Relaxed point defects in AgBeCuSiTe4 (I-4)

Each is one defect in a periodic cell, named by the atoms that it adds and removes. Nearby atoms may have rearranged, and its site needn't be the most stable one. Unless it was free, the lattice is the bulk crystal's, which may come from another functional.

One interstitial H atom (Ag6Be6Cu6HSi6Te24, charge +1), loosely relaxed in r2SCAN:
49
Lattice="3.0202 -9.0607 -5.8137 3.0202 9.0607 -5.8137 9.0607 -3.0202 5.8137" pbc="T T T"
Cu 6.04 -2.96 -8.729
Te 7.414 -4.588 -7.251
Te 4.65 -1.348 -7.262
Te 10.68 -1.344 -7.287
Te 7.455 1.401 -7.291
Te 4.648 4.687 -7.274
Ag 3.029 -9.032 -5.823
Be 6.032 -6.014 -5.806
Ag 3.026 -3 -5.815
Ag 9.073 -2.966 -5.79
Be 6.046 0.062 -5.822
Ag 3.021 3.076 -5.804
Te 10.733 1.458 -4.387
Te 7.424 4.684 -4.358
Te 4.674 7.48 -4.354
Te 7.414 -7.415 -4.345
Te 4.667 -4.611 -4.347
Te 10.716 -4.577 -4.316
Te 7.371 -1.387 -4.346
Te 13.47 -1.377 -4.348
Te 4.655 1.439 -4.347
Cu 9.327 -0.282 -3.165
Si 5.929 3.163 -2.975
Si 6.045 -9.037 -2.907
Cu 3.022 -6.011 -2.915
Cu 9.06 -6.018 -2.913
Si 6.029 -3.017 -2.887
Si 12.135 -2.994 -2.893
Cu 2.996 0.033 -2.921
H 8.485 1.092 -2.543
Te 10.47 -7.657 -1.47
Te 7.66 -4.369 -1.467
Te 4.407 -1.629 -1.491
Te 1.616 1.684 -1.475
Te 10.467 4.428 -1.479
Te 10.528 -1.677 -1.417
Te 7.455 1.862 -1.309
Be 9.082 -9.048 -0.013
Ag 6.025 -6.007 -0.015
Be 3.019 -2.978 -0.002
Be 9.06 -3.022 0.02
Ag 5.995 -0.048 0.032
Be 9.119 3.13 0.072
Te 10.431 -4.425 1.474
Te 7.713 -1.585 1.46
Te 10.439 1.651 1.48
Si 9.077 -6.02 2.939
Cu 6.047 -2.966 2.892
Si 9.062 0.039 2.917

One interstitial H atom (Ag6Be6Cu6HSi6Te24, charge -1), relaxed in r2SCAN:
49
Lattice="3.0202 -9.0607 -5.8137 3.0202 9.0607 -5.8137 9.0607 -3.0202 5.8137" pbc="T T T"
Cu 6.119 -2.992 -8.691
Te 10.689 -1.367 -7.252
Te 7.465 1.369 -7.276
Te 4.644 4.679 -7.279
Te 7.485 -4.681 -7.249
Te 4.668 -1.371 -7.249
Be 6.032 -6.129 -5.866
Ag 9.119 -3.064 -5.772
Be 6.082 0 -5.78
Ag 3.081 2.969 -5.816
Ag 9.079 3.006 -5.794
Ag 3.09 -3.01 -5.732
Be 12.079 0 -5.745
Te 7.455 -7.458 -4.346
Te 4.721 -4.677 -4.341
Te 10.755 -4.679 -4.289
Te 7.437 -1.437 -4.326
Te 13.477 -1.444 -4.343
Te 4.709 1.386 -4.303
Te 10.701 1.399 -4.29
Te 7.422 4.641 -4.346
Te 4.693 7.476 -4.343
Si 6.081 -9.046 -2.902
Cu 3.019 -6.039 -2.913
Si 6.007 -3.012 -2.886
Si 12.104 -3.028 -2.878
Cu 9.043 -0.011 -2.874
Si 6.068 3.03 -2.888
Cu 9.01 -6.036 -2.821
Cu 2.899 0.14 -2.838
Te 1.505 1.858 -1.574
Te 7.627 -4.364 -1.451
Te 4.348 -1.629 -1.528
Te 10.51 4.46 -1.468
Te 10.478 -1.665 -1.442
Te 7.696 1.685 -1.441
Te 10.393 -7.593 -1.295
Ag 6.024 -0.047 -0.093
Ag 0.136 0.085 -0.079
Be 3.029 -3.001 0.008
Be 9.069 -3.041 0.016
Be 9.182 3.064 0.01
Te 7.643 -1.685 1.408
Te 10.573 1.677 1.424
Te 10.447 -4.414 1.487
H 7.673 1.254 1.62
Si 8.592 0.45 2.498
Si 9.068 -6.015 2.924
Cu 6.03 -3.014 2.904

One interstitial H atom (Ag6Be6Cu6HSi6Te24, atomic moments summing to 0.5 μB), relaxed in r2SCAN:
49
Lattice="3.0202 -9.0607 -5.8137 3.0202 9.0607 -5.8137 9.0607 -3.0202 5.8137" pbc="T T T"
Cu 6.024 -2.935 -8.749
Te 7.374 -4.553 -7.285
Te 4.657 -1.34 -7.267
Te 10.687 -1.336 -7.303
Te 7.434 1.401 -7.266
Te 4.641 4.677 -7.281
Be 6.059 -6.008 -5.817
Ag 3.054 -3.026 -5.83
Ag 9.076 -2.971 -5.822
Be 6.03 0.051 -5.794
Ag 3.024 3.052 -5.8
Te 7.434 -7.421 -4.357
Te 7.387 -1.393 -4.354
Te 13.462 -1.378 -4.352
Te 10.764 1.444 -4.429
Te 4.681 7.491 -4.367
Te 4.676 -4.637 -4.337
Te 10.722 -4.56 -4.322
Te 4.659 1.448 -4.318
Te 7.411 4.678 -4.348
Cu 9.281 -0.185 -3.126
Si 6.038 -9.011 -2.904
Cu 3.015 -6.028 -2.912
Cu 9.066 -5.995 -2.924
Si 6.046 -3.015 -2.911
Si 12.112 -2.973 -2.872
Cu 2.996 0.028 -2.925
Si 5.955 3.147 -2.894
H 8.562 1.053 -2.463
Te 10.479 -7.658 -1.5
Te 7.662 -4.368 -1.468
Te 4.403 -1.653 -1.508
Te 1.622 1.682 -1.473
Te 10.456 4.4 -1.498
Te 10.498 -1.628 -1.449
Te 7.324 1.926 -1.149
Be 9.108 -9.042 -0.036
Ag 6.023 -6.005 -0.009
Be 3.018 -2.991 -0.002
Be 9.091 -3.015 -0.006
Ag 5.981 -0.147 0.068
Be 9.075 3.128 0.058
Te 10.442 1.67 1.443
Te 10.449 -4.434 1.455
Te 7.752 -1.612 1.474
Si 9.076 -6.037 2.905
Cu 6.047 -2.973 2.889
Si 9.094 0.051 2.895
Ag 9.048 -3.004 5.792
